Relaxed structures from a DFT study of these cases:
- bis(ethylbenzene)molybdenum adsorbed on a full inhibitor layer of butylphosphonic acid (bound by BuPO3H2 → PC4H10O3* + ½ H2; 5.9 per nm²) on bare Mo(110)
- the reaction [C4H10O3P]* + Mo(PhEt)2 → [C4H10O3P]Mo(PhEt)* + PhEt (Mo(PhEt)2 = bis(ethylbenzene)molybdenum) at a full inhibitor layer of butylphosphonic acid (bound by BuPO3H2 → PC4H10O3* + ½ H2; 5.9 per nm²) on bare Mo(110)
- the reaction Mo(PhEt)2 → Mo(PhEt)* + PhEt* (Mo(PhEt)2 = bis(ethylbenzene)molybdenum) at a full inhibitor layer of butylphosphonic acid (bound by BuPO3H2 → PC4H10O3* + ½ H2; 5.9 per nm²) on bare Mo(110)
- the reaction Mo(PhEt)2 → C16H19Mo* + H* (by C-H scission; Mo(PhEt)2 = bis(ethylbenzene)molybdenum) at a full inhibitor layer of butylphosphonic acid (bound by BuPO3H2 → PC4H10O3* + ½ H2; 5.9 per nm²) on bare Mo(110)
- bis(ethylbenzene)molybdenum adsorbed on a full inhibitor layer of butylphosphonic acid (bound by BuPO3H2 → PC4H10O3* + ½ H2; 5.9 per nm²), less one molecule per cell, on bare Mo(110)
- the reaction Mo(PhEt)2 → C16H19Mo* + H* (by C-H scission; Mo(PhEt)2 = bis(ethylbenzene)molybdenum) at a full inhibitor layer of butylphosphonic acid (bound by BuPO3H2 → PC4H10O3* + ½ H2; 5.9 per nm²), less one molecule per cell, on bare Mo(110)
- the reaction [C4H10O3P]* + Mo(PhEt)2 → [C4H10O3P]Mo(PhEt)* + PhEt (Mo(PhEt)2 = bis(ethylbenzene)molybdenum) at a full inhibitor layer of butylphosphonic acid (bound by BuPO3H2 → PC4H10O3* + ½ H2; 5.9 per nm²), less one molecule per cell, on bare Mo(110)
- the reaction Mo(PhEt)2 → Mo(PhEt)* + PhEt* (Mo(PhEt)2 = bis(ethylbenzene)molybdenum) at a full inhibitor layer of butylphosphonic acid (bound by BuPO3H2 → PC4H10O3* + ½ H2; 5.9 per nm²), less one molecule per cell, on bare Mo(110)

They can include metastable forms and reference structures, such as a clean host or a free molecule. Learned potentials proposed many of the starting structures, and made any amorphous part.

A slab (C52H110Mo89O27P9), relaxed in r2SCAN+rVV10 with the first 44 atoms held:
287
Lattice="12.9631 0 0 -6.1003 11.8623 0 0 0 35" pbc="T T F"
Mo 6.482 0 6
Mo 9.15 0.539 6
Mo 11.819 1.078 6
Mo 1.525 1.618 6
Mo 4.194 2.157 6
Mo 6.863 2.696 6
Mo 9.532 3.235 6
Mo -0.762 3.774 6
Mo 1.906 4.314 6
Mo 4.575 4.853 6
Mo 7.244 5.392 6
Mo -3.05 5.931 6
Mo -0.381 6.47 6
Mo 2.288 7.01 6
Mo 4.957 7.549 6
Mo 7.625 8.088 6
Mo -2.669 8.627 6
Mo 0 9.166 6
Mo 2.669 9.706 6
Mo 5.338 10.245 6
Mo -4.957 10.784 6
Mo -2.288 11.323 6
Mo 0 0 8.223
Mo 2.669 0.539 8.223
Mo 5.338 1.078 8.223
Mo 8.007 1.618 8.223
Mo 10.676 2.157 8.223
Mo 0.381 2.696 8.223
Mo 3.05 3.235 8.223
Mo 5.719 3.774 8.223
Mo 8.388 4.314 8.223
Mo -1.906 4.853 8.223
Mo 0.763 5.392 8.223
Mo 3.431 5.931 8.223
Mo 6.1 6.47 8.223
Mo 8.769 7.01 8.223
Mo -1.525 7.549 8.223
Mo 1.144 8.088 8.223
Mo 3.813 8.627 8.223
Mo 6.482 9.166 8.223
Mo -3.813 9.706 8.223
Mo -1.144 10.245 8.223
Mo 1.525 10.784 8.223
Mo 4.194 11.323 8.223
Mo 9.525 3.233 10.449
Mo 7.246 5.38 10.444
Mo -0.398 6.468 10.437
Mo 2.285 6.99 10.44
Mo 7.63 8.098 10.45
Mo -2.673 8.622 10.449
Mo 2.668 9.721 10.433
Mo 5.35 10.252 10.44
Mo -2.293 11.343 10.429
Mo 6.488 0.003 10.455
Mo 9.146 0.533 10.484
Mo 11.82 1.085 10.45
Mo 1.53 1.624 10.454
Mo 4.203 2.167 10.467
Mo 6.86 2.691 10.466
Mo -0.764 3.77 10.454
Mo 1.91 4.315 10.482
Mo 4.57 4.854 10.46
Mo -3.046 5.932 10.475
Mo 4.964 7.547 10.452
Mo -0.004 9.16 10.453
Mo -4.961 10.783 10.478
Mo 6.091 6.48 12.547
Mo 1.115 8.069 12.516
Mo 3.848 8.642 12.487
Mo -1.132 10.246 12.511
Mo 2.678 0.594 12.621
Mo 5.327 1.059 12.632
Mo 8.034 1.552 12.598
Mo 10.688 2.175 12.616
Mo 0.381 2.658 12.644
Mo 3.023 3.304 12.608
Mo 5.738 3.788 12.629
Mo 8.395 4.253 12.649
Mo -1.947 4.904 12.58
Mo 0.73 5.409 12.594
Mo 8.763 7.017 12.581
Mo -3.805 9.72 12.598
Mo 4.203 11.311 12.615
Mo -6.066 11.826 12.577
Mo 3.444 5.947 12.707
Mo -1.511 7.562 12.748
Mo 6.469 9.145 12.731
Mo 1.525 10.737 12.715
O -1.172 9.094 14.407
O 7.848 0.157 14.522
O 3.716 7.654 14.48
O 6.193 7.711 14.529
O 1.319 9.137 14.517
O 6.735 10.514 14.48
O 3.117 4.703 14.599
O -1.836 6.294 14.616
O 10.798 2.387 14.736
O 0.664 5.218 14.746
O 5.287 0.911 14.843
O 2.803 1.145 14.754
O 0.335 2.368 14.798
O 5.805 3.832 14.793
O 8.326 3.764 14.765
O 8.686 6.801 14.768
O -3.812 9.975 14.829
O 4.138 11.414 14.849
P 0.029 9.301 15.345
H 2.62 7.189 15.395
P 4.942 7.934 15.386
H 4.665 10.172 15.393
H -0.212 11.511 15.394
H 1.63 0.65 15.531
H -0.47 4.701 15.523
P 1.977 5.152 15.522
H 7.641 6.14 15.486
P -5.095 10.456 15.516
P 8.971 0.048 15.563
P 4.038 1.272 15.647
H 9.656 2.053 15.57
P -0.924 2.618 15.603
H 4.728 3.297 15.581
P 7.091 4.053 15.6
P -2.966 6.734 15.554
H -3.038 8.895 15.573
O 4.85 9.351 15.986
O -0.058 10.702 15.994
O 1.133 0.009 16.144
O -0.982 4.077 16.144
O 7.12 5.516 16.116
O 2.235 6.577 16.097
O 9.135 1.449 16.21
O 4.163 2.709 16.211
O -2.739 8.14 16.183
H -0.327 7.289 16.573
H 4.629 5.95 16.663
H 7.266 8.49 16.746
H 1.533 3.215 16.84
H 9.597 4.742 16.805
C 0.047 8.281 16.831
H 2.283 9.936 16.831
H 11.604 0.674 16.908
H 6.695 2.107 16.902
C 4.934 6.969 16.904
H -2.552 11.171 16.916
C 7.648 9.476 17.01
C 11.971 1.677 17.136
C 7.034 3.119 17.135
C 1.899 4.219 17.055
C 9.94 5.745 17.056
H 1.101 8.132 17.067
C 2.665 10.927 17.068
C 3.917 0.306 17.162
H 5.978 6.887 17.202
H 2.944 4.091 17.343
H -1.977 5.624 17.343
H -4.281 9.302 17.326
H 0.048 1.545 17.443
H 3.705 10.77 17.376
H 4.95 0.169 17.492
H 8.072 3.016 17.458
H 3.11 7.744 17.822
H -1.69 9.115 17.841
H 0.094 5.028 17.948
H 5.846 10.247 17.937
H 2.093 1.129 18.007
H 10.155 2.505 17.992
H 5.184 3.906 17.955
H 8.125 6.505 17.978
H 0.867 11.709 17.976
C 4.148 7.538 18.085
C -0.653 8.868 18.062
C 1.144 4.882 18.207
C 9.175 6.346 18.235
C 6.901 10.108 18.181
C 1.922 11.583 18.228
C 3.125 0.934 18.307
C 11.192 2.322 18.282
C 6.217 3.739 18.266
H -0.165 9.804 18.344
H 8.424 0.723 18.399
H 1.563 5.874 18.394
H 4.587 8.491 18.393
H -5.653 11.104 18.377
H -1.337 3.298 18.516
H 6.631 4.719 18.519
H -3.372 7.328 18.479
H 3.566 1.9 18.569
H 3.745 5.606 18.928
H -1.067 6.949 18.936
H 5.835 1.855 19.222
H 8.88 4.447 19.202
C 4.191 6.554 19.246
C -0.606 7.897 19.235
H 6.658 8.247 19.239
H 10.79 0.462 19.283
H 0.844 3.037 19.272
H 1.724 9.74 19.341
H -3.436 10.924 19.254
C 7.035 9.256 19.439
C 3.131 0.016 19.524
C 11.221 1.441 19.523
C 6.233 2.839 19.496
C 1.24 4.039 19.474
C 9.265 5.44 19.458
H 5.236 6.323 19.482
H 0.437 7.655 19.468
C 2.043 10.773 19.518
H 2.296 3.892 19.73
H -2.643 5.29 19.716
H 8.099 9.129 19.675
H 12.264 1.244 19.799
H 7.273 2.665 19.795
H 3.098 10.713 19.814
H -1.932 11.637 19.786
H 2.458 7.348 20.277
H -2.341 8.689 20.267
H 4.404 3.573 20.401
H -0.549 4.813 20.423
H 7.458 6.141 20.433
H 5.244 9.98 20.425
H 0.175 11.485 20.351
H 1.384 0.857 20.494
H 9.428 2.203 20.475
C 3.496 7.076 20.489
C -1.299 8.432 20.48
C 6.31 9.853 20.635
C 1.223 11.387 20.646
C 2.425 0.618 20.729
C 10.488 2.057 20.705
C 5.449 3.401 20.672
C 0.506 4.653 20.658
C 8.516 5.988 20.664
H -0.807 9.336 20.848
H 7.684 0.527 20.89
H 0.931 5.623 20.927
H 4.001 7.968 20.861
H 6.709 10.839 20.888
H 2.91 1.545 21.045
H 10.904 3.034 20.958
H 5.863 4.357 21.003
H 8.922 6.954 20.977
H 3.489 6.331 21.289
H -1.293 7.695 21.287
H 5.464 2.717 21.524
H 0.558 4.008 21.539
H 8.576 5.308 21.517
H 6.395 9.223 21.522
H 10.558 1.422 21.59
H 1.255 10.788 21.558
H -3.678 11.794 21.579
H 2.763 9.371 22.225
H 3.216 11.775 22.728
C 3.56 9.641 22.907
H 6.944 7.105 23.121
C 3.82 11.003 23.188
H 1.566 7.574 23.28
H 4.11 7.583 23.331
C 4.323 8.628 23.535
H 0.152 6.555 23.588
H -0.001 8.307 23.619
H 7.988 8.336 23.828
C 0.659 7.477 23.879
C 7.355 7.478 24.062
C 4.861 11.345 24.086
H 11.161 0.523 24.315
C 5.366 8.956 24.443
H 7.986 6.696 24.49
C 5.63 10.326 24.699
H 0.377 10.111 24.849
C 6.231 7.874 25.024
H 5.612 7 25.247
Mo 3.425 9.933 25.156
C 0.994 7.456 25.366
H 6.421 10.592 25.393
H 1.65 6.608 25.577
C 1.183 9.999 25.564
H 7.51 0.276 25.839
H 0.073 7.279 25.939
C 1.649 8.702 25.907
H 6.652 8.216 25.973
C 1.77 11.158 26.129
C 2.706 8.6 26.855
H 3.071 7.618 27.133
C 2.833 11.04 27.056
C 3.292 9.753 27.428
H 9.39 0.064 27.48
H 4.102 9.651 28.141

A slab (C52H110Mo89O27P9), relaxed in r2SCAN+rVV10 with the first 44 atoms held:
287
Lattice="12.9631 0 0 -6.1003 11.8623 0 0 0 35" pbc="T T F"
Mo 6.482 0 6
Mo 9.15 0.539 6
Mo 11.819 1.078 6
Mo 1.525 1.618 6
Mo 4.194 2.157 6
Mo 6.863 2.696 6
Mo 9.532 3.235 6
Mo -0.762 3.774 6
Mo 1.906 4.314 6
Mo 4.575 4.853 6
Mo 7.244 5.392 6
Mo -3.05 5.931 6
Mo -0.381 6.47 6
Mo 2.288 7.01 6
Mo 4.957 7.549 6
Mo 7.625 8.088 6
Mo -2.669 8.627 6
Mo 0 9.166 6
Mo 2.669 9.706 6
Mo 5.338 10.245 6
Mo -4.957 10.784 6
Mo -2.288 11.323 6
Mo 0 0 8.223
Mo 2.669 0.539 8.223
Mo 5.338 1.078 8.223
Mo 8.007 1.618 8.223
Mo 10.676 2.157 8.223
Mo 0.381 2.696 8.223
Mo 3.05 3.235 8.223
Mo 5.719 3.774 8.223
Mo 8.388 4.314 8.223
Mo -1.906 4.853 8.223
Mo 0.763 5.392 8.223
Mo 3.431 5.931 8.223
Mo 6.1 6.47 8.223
Mo 8.769 7.01 8.223
Mo -1.525 7.549 8.223
Mo 1.144 8.088 8.223
Mo 3.813 8.627 8.223
Mo 6.482 9.166 8.223
Mo -3.813 9.706 8.223
Mo -1.144 10.245 8.223
Mo 1.525 10.784 8.223
Mo 4.194 11.323 8.223
Mo 7.244 5.375 10.44
Mo 2.28 7 10.448
Mo 7.628 8.094 10.447
Mo 2.666 9.721 10.421
Mo 5.351 10.249 10.441
Mo -2.291 11.332 10.439
Mo 6.485 0.004 10.451
Mo 9.161 0.549 10.469
Mo 11.826 1.083 10.453
Mo 1.529 1.622 10.453
Mo 4.197 2.16 10.462
Mo 6.859 2.693 10.469
Mo 9.529 3.235 10.451
Mo -0.76 3.771 10.454
Mo 1.912 4.317 10.482
Mo 4.564 4.853 10.452
Mo -3.043 5.931 10.472
Mo -0.387 6.475 10.454
Mo 4.958 7.542 10.455
Mo -2.672 8.622 10.455
Mo -0.012 9.156 10.459
Mo -4.962 10.778 10.479
Mo 6.089 6.467 12.539
Mo 3.826 8.646 12.494
Mo -1.108 10.223 12.55
Mo 2.675 0.574 12.622
Mo 5.328 1.049 12.626
Mo 8.031 1.583 12.606
Mo 10.699 2.178 12.617
Mo 3.021 3.305 12.599
Mo 5.715 3.776 12.622
Mo 8.397 4.252 12.638
Mo -1.944 4.896 12.584
Mo 0.741 5.409 12.592
Mo 8.764 7.005 12.573
Mo 1.138 8.109 12.579
Mo -3.809 9.709 12.601
Mo 1.514 10.804 12.588
Mo 4.21 11.316 12.604
Mo -6.064 11.815 12.58
Mo 0.391 2.651 12.653
Mo 3.442 5.952 12.744
Mo -1.527 7.552 12.742
Mo 6.465 9.124 12.729
O 3.726 7.527 14.39
O 7.829 0.001 14.515
O 6.191 7.644 14.519
O -1.202 9.022 14.46
O 6.707 10.476 14.476
O 3.116 4.725 14.624
O -1.846 6.245 14.614
O 10.801 2.365 14.75
O 8.279 3.635 14.732
O 8.663 6.689 14.744
O 5.288 0.766 14.828
O 2.798 0.987 14.754
O 0.343 2.33 14.801
O 5.763 3.751 14.78
O 0.667 5.237 14.759
O 1.226 8.546 14.795
O -3.847 9.905 14.827
O 4.15 11.362 14.816
P 4.899 7.819 15.341
H 4.653 10.059 15.34
H -0.123 11.281 15.396
H 1.641 0.558 15.548
H 4.691 3.186 15.547
H -0.446 4.67 15.534
P 1.975 5.171 15.547
H 7.617 6.03 15.469
P -2.997 6.651 15.543
H 1.942 7.339 15.548
P -0.049 9.057 15.476
P -5.129 10.391 15.516
P 2.872 11.815 15.535
P 4.043 1.137 15.629
H 9.665 1.965 15.55
P -0.914 2.584 15.611
P 7.056 3.943 15.583
H -3.109 8.815 15.561
O 4.783 9.241 15.936
O 0.036 10.511 16.02
O 7.11 5.403 16.106
O 9.113 1.362 16.168
O 4.131 2.586 16.169
O -0.949 4.04 16.159
O 2.179 6.585 16.17
O -2.814 8.06 16.177
O -4.987 11.797 16.161
H 4.568 5.861 16.665
H 7.189 8.418 16.709
H 1.594 3.19 16.813
H 9.577 4.647 16.778
H -0.503 7.146 16.836
H 2.335 9.831 16.792
H 11.618 0.622 16.88
H 6.66 1.991 16.876
C 4.902 6.877 16.881
H -2.546 11.052 16.918
C 9.912 5.652 17.04
C -0.159 8.161 17.043
C 7.596 9.389 16.986
C 2.694 10.829 17.036
C 11.973 1.624 17.133
C 6.996 3.003 17.113
C 1.933 4.197 17.058
C 3.934 0.187 17.152
H 5.951 6.775 17.155
H 2.983 4.082 17.336
H -2.008 5.533 17.336
H 0.893 8.044 17.324
H -4.337 9.187 17.296
H 3.735 10.695 17.349
H 8.034 2.899 17.436
H 4.968 0.046 17.475
H 0.046 1.496 17.451
H 3.118 7.702 17.824
H 5.14 3.768 17.939
H 0.884 11.608 17.934
H 2.119 1.031 17.989
H 10.138 2.428 17.972
H 0.118 4.958 17.975
H 8.088 6.405 17.955
H -1.935 8.976 17.99
H 5.816 10.166 17.954
C 4.158 7.491 18.069
C 6.177 3.617 18.247
C 1.167 4.803 18.235
C 9.134 6.236 18.22
C -0.888 8.792 18.227
C 6.878 10.024 18.171
C 1.933 11.457 18.199
C 3.151 0.84 18.29
C 11.168 2.236 18.28
H 4.615 8.448 18.33
H 8.447 0.583 18.419
H 7.295 11.017 18.36
H 3.595 1.812 18.525
H 6.578 4.605 18.494
H 1.58 5.787 18.472
H -3.411 7.211 18.485
H -0.441 9.764 18.453
H -1.366 3.204 18.554
H 3.783 5.591 19.009
H 10.742 0.343 19.205
H 5.816 1.735 19.219
H 0.863 2.911 19.21
H 8.811 4.325 19.153
H -1.193 6.9 19.201
H 6.634 8.168 19.241
H 1.655 9.575 19.208
C 4.213 6.562 19.277
H -3.408 10.857 19.291
C 9.206 5.309 19.429
C 7.054 9.164 19.417
C 2.019 10.581 19.444
C 11.164 1.313 19.494
C 6.211 2.724 19.482
C 1.255 3.903 19.462
H 5.26 6.359 19.532
C -0.797 7.89 19.454
C -2.939 11.819 19.53
H 8.126 9.004 19.586
H 2.31 3.746 19.718
H 10.257 5.14 19.692
H 0.256 7.727 19.711
H 3.074 10.453 19.722
H 12.2 1.107 19.792
H 7.254 2.556 19.774
H -1.902 11.585 19.796
H 2.433 7.298 20.271
H 0.193 11.327 20.334
H 9.354 2.089 20.398
H 4.389 3.466 20.393
H -0.544 4.621 20.434
H 7.401 6.019 20.399
H -2.595 8.616 20.423
H 1.417 0.824 20.476
C 3.491 7.131 20.488
H 5.357 9.933 20.53
C 8.453 5.845 20.638
C 1.235 11.154 20.616
C 2.459 0.596 20.717
C 10.391 1.882 20.676
C 5.435 3.294 20.66
C 0.512 4.459 20.668
C -1.54 8.447 20.66
C 6.434 9.785 20.654
H 3.915 8.095 20.78
H 7.749 0.253 20.934
H 6.871 10.765 20.86
H 2.94 1.536 21
H 10.831 2.824 21.015
H 5.852 4.252 20.981
H 0.929 5.42 20.978
H 8.872 6.797 20.973
H -1.119 9.405 20.975
H 3.552 6.461 21.349
H 10.382 1.191 21.524
H 5.453 2.616 21.517
H 0.566 3.778 21.521
H 8.493 5.147 21.477
H -1.492 7.764 21.51
H 6.587 9.165 21.539
H 1.242 10.484 21.478
H -3.636 11.805 21.591
H 3.567 10.719 22.059
H -0.258 0.776 22.229
H 4.85 8.737 22.809
C 3.647 10.501 23.117
H -5.063 10.716 23.165
C -0.218 0.619 23.3
C 4.379 9.37 23.548
H 5.571 6.732 23.554
H 8.56 0.349 23.742
H 11.453 2.303 23.758
C -5.585 11.394 23.832
H 6.836 7.913 23.903
C 3.02 11.343 24.068
C 12.035 1.485 24.166
C 6.158 7.185 24.355
Mo 5.233 11.225 24.582
H 6.76 6.396 24.807
C 4.519 9.065 24.925
H -4.658 9.225 25.104
H -2.782 10.897 25.158
C -5.535 11.162 25.233
C 5.269 7.846 25.401
C 3.139 11.046 25.448
C 12.079 1.27 25.567
H 4.541 7.112 25.769
C -4.681 10.066 25.801
C 3.891 9.922 25.871
C 12.827 0.188 26.09
C -3.255 10.545 26.077
H 11.526 1.921 26.234
H 2.667 11.688 26.183
H 5.87 8.133 26.269
H -2.64 9.743 26.49
H 7.829 9.698 26.727
H -3.255 11.375 26.786
H 3.988 9.707 26.93
H 12.847 0.016 27.162

A slab (C36H90Mo88O27P9), relaxed in r2SCAN+rVV10 with the first 44 atoms held:
250
Lattice="12.9631 0 0 -6.1003 11.8623 0 0 0 30" pbc="T T F"
Mo 6.482 0 6
Mo 9.15 0.539 6
Mo 11.819 1.078 6
Mo 1.525 1.618 6
Mo 4.194 2.157 6
Mo 6.863 2.696 6
Mo 9.532 3.235 6
Mo -0.762 3.774 6
Mo 1.906 4.314 6
Mo 4.575 4.853 6
Mo 7.244 5.392 6
Mo -3.05 5.931 6
Mo -0.381 6.47 6
Mo 2.288 7.01 6
Mo 4.957 7.549 6
Mo 7.625 8.088 6
Mo -2.669 8.627 6
Mo 0 9.166 6
Mo 2.669 9.706 6
Mo 5.338 10.245 6
Mo -4.957 10.784 6
Mo -2.288 11.323 6
Mo 0 0 8.223
Mo 2.669 0.539 8.223
Mo 5.338 1.078 8.223
Mo 8.007 1.618 8.223
Mo 10.676 2.157 8.223
Mo 0.381 2.696 8.223
Mo 3.05 3.235 8.223
Mo 5.719 3.774 8.223
Mo 8.388 4.314 8.223
Mo -1.906 4.853 8.223
Mo 0.763 5.392 8.223
Mo 3.431 5.931 8.223
Mo 6.1 6.47 8.223
Mo 8.769 7.01 8.223
Mo -1.525 7.549 8.223
Mo 1.144 8.088 8.223
Mo 3.813 8.627 8.223
Mo 6.482 9.166 8.223
Mo -3.813 9.706 8.223
Mo -1.144 10.245 8.223
Mo 1.525 10.784 8.223
Mo 4.194 11.323 8.223
Mo 7.244 5.376 10.44
Mo 2.281 7.001 10.448
Mo 7.628 8.095 10.448
Mo 2.665 9.721 10.42
Mo 5.352 10.249 10.441
Mo -2.292 11.332 10.441
Mo 6.484 0.004 10.451
Mo 9.16 0.548 10.469
Mo 11.826 1.083 10.453
Mo 1.529 1.622 10.452
Mo 4.197 2.16 10.463
Mo 6.859 2.692 10.468
Mo 9.529 3.236 10.451
Mo -0.76 3.771 10.452
Mo 1.912 4.318 10.48
Mo 4.565 4.853 10.452
Mo -3.043 5.932 10.472
Mo -0.388 6.476 10.453
Mo 4.959 7.544 10.455
Mo -2.673 8.623 10.456
Mo -0.013 9.156 10.459
Mo -4.962 10.778 10.481
Mo 6.09 6.467 12.54
Mo 3.827 8.646 12.494
Mo 2.675 0.574 12.625
Mo 5.327 1.049 12.627
Mo 8.03 1.583 12.606
Mo 10.697 2.178 12.614
Mo 3.021 3.306 12.597
Mo 5.716 3.775 12.622
Mo 8.396 4.253 12.638
Mo -1.944 4.897 12.583
Mo 0.74 5.41 12.588
Mo 8.764 7.005 12.575
Mo 1.137 8.109 12.578
Mo -3.812 9.71 12.607
Mo -1.11 10.223 12.551
Mo 1.514 10.804 12.589
Mo 4.21 11.316 12.604
Mo -6.064 11.815 12.582
Mo 0.392 2.652 12.65
Mo 3.444 5.952 12.741
Mo -1.528 7.553 12.744
Mo 6.465 9.125 12.733
O 3.728 7.526 14.388
O 7.827 0.005 14.514
O 6.192 7.644 14.52
O -1.204 9.024 14.463
O 6.704 10.474 14.487
O 3.117 4.723 14.62
O -1.847 6.252 14.615
O 10.801 2.366 14.745
O 8.279 3.632 14.73
O 8.662 6.691 14.746
O 5.284 0.759 14.831
O 2.794 0.978 14.758
O 0.344 2.335 14.795
O 5.763 3.743 14.781
O 0.669 5.241 14.753
O 1.226 8.547 14.792
O -3.856 9.901 14.84
O 4.147 11.358 14.814
P 4.9 7.817 15.341
H 4.652 10.055 15.342
H -0.127 11.282 15.399
H 9.668 1.963 15.55
H 4.691 3.178 15.547
H -0.445 4.678 15.524
P 1.977 5.171 15.542
H 7.616 6.025 15.469
P -2.998 6.655 15.546
H 1.943 7.339 15.544
P -0.048 9.058 15.475
P -5.136 10.39 15.53
P 2.87 11.814 15.534
H 1.637 0.555 15.553
P 4.04 1.13 15.633
P -0.913 2.591 15.604
P 7.056 3.938 15.581
H -3.119 8.819 15.572
O 4.78 9.238 15.938
O 0.039 10.511 16.022
O -0.95 4.048 16.147
O 7.109 5.397 16.104
O 9.117 1.36 16.169
O 4.129 2.581 16.169
O 2.183 6.585 16.164
O -2.818 8.061 16.185
O -4.992 11.798 16.169
H 4.572 5.855 16.661
H 7.182 8.424 16.742
H 1.591 3.19 16.806
H 9.576 4.647 16.774
H -0.504 7.146 16.833
H 2.337 9.827 16.788
H 11.618 0.635 16.879
H 6.667 1.982 16.869
C 4.903 6.872 16.879
H -2.549 11.047 16.922
C 9.91 5.651 17.039
C -0.155 8.159 17.04
C 7.587 9.398 17.012
C 2.695 10.825 17.033
C 11.974 1.638 17.127
C 6.999 2.995 17.11
C 1.933 4.196 17.052
C 3.931 0.182 17.158
H 5.952 6.771 17.153
H 2.983 4.079 17.329
H -2.01 5.531 17.335
H 0.897 8.037 17.318
H -4.347 9.201 17.329
H 3.738 10.692 17.339
H 0.047 1.51 17.446
H 8.037 2.894 17.433
H 4.965 0.041 17.48
H 3.116 7.684 17.829
H 5.14 3.752 17.938
H 5.797 10.188 17.948
H 2.116 1.028 17.994
H 10.14 2.445 17.961
H 0.12 4.962 17.968
H 8.085 6.4 17.953
H -1.923 8.981 17.994
H 0.89 11.582 17.963
C 4.157 7.479 18.071
C 6.178 3.602 18.245
C 1.169 4.806 18.227
C 9.131 6.233 18.219
C -0.877 8.79 18.228
C 6.854 10.042 18.186
C 1.945 11.444 18.208
C 3.146 0.831 18.297
C 11.17 2.256 18.27
H 4.61 8.437 18.334
H 8.452 0.574 18.421
H 7.272 11.036 18.374
H 3.592 1.8 18.54
H -1.364 3.225 18.539
H 6.576 4.589 18.497
H 1.584 5.79 18.462
H -3.415 7.209 18.485
H -0.423 9.758 18.456
H 3.794 5.571 18.995
H 8.811 4.32 19.148
H 10.747 0.367 19.198
H 5.824 1.714 19.209
H 0.859 2.919 19.211
H -1.192 6.897 19.196
H 1.699 9.56 19.222
C 4.221 6.541 19.271
H 6.598 8.19 19.257
H -3.419 10.84 19.279
C 9.205 5.305 19.426
C 6.997 9.193 19.444
C 2.073 10.565 19.448
C 11.169 1.337 19.485
C 6.213 2.703 19.476
C 1.256 3.91 19.457
H 5.269 6.338 19.519
C -0.788 7.883 19.451
C -2.954 11.801 19.532
H 2.31 3.751 19.714
H 10.256 5.138 19.689
H 0.266 7.713 19.704
H 8.064 9.048 19.657
H 3.136 10.435 19.686
H 12.206 1.132 19.781
H 7.257 2.539 19.77
H -1.918 11.566 19.805
H 2.448 7.28 20.274
H 9.361 2.109 20.394
H 4.387 3.433 20.388
H -0.541 4.64 20.425
H 7.398 6.009 20.395
H -2.577 8.618 20.428
H 0.28 11.28 20.431
H 1.393 0.801 20.471
C 3.502 7.09 20.494
H 5.251 9.977 20.462
C 8.451 5.84 20.634
C 2.431 0.564 20.72
C 10.4 1.907 20.667
C 5.433 3.265 20.655
C 0.515 4.477 20.659
C -1.523 8.442 20.66
C 6.314 9.808 20.656
C 1.34 11.134 20.654
H 3.942 8.036 20.819
H 7.849 0.243 20.94
H 6.757 10.775 20.905
H 2.915 1.496 21.022
H 10.838 2.85 21.004
H 5.844 4.224 20.978
H 0.934 5.44 20.961
H 8.867 6.793 20.967
H -1.096 9.397 20.975
H 3.547 6.392 21.333
H 10.396 1.217 21.513
H 5.455 2.586 21.51
H 0.567 3.803 21.517
H 8.494 5.143 21.474
H -1.477 7.758 21.51
H 6.396 9.163 21.533
H 1.411 10.47 21.518
H -3.678 11.756 21.582
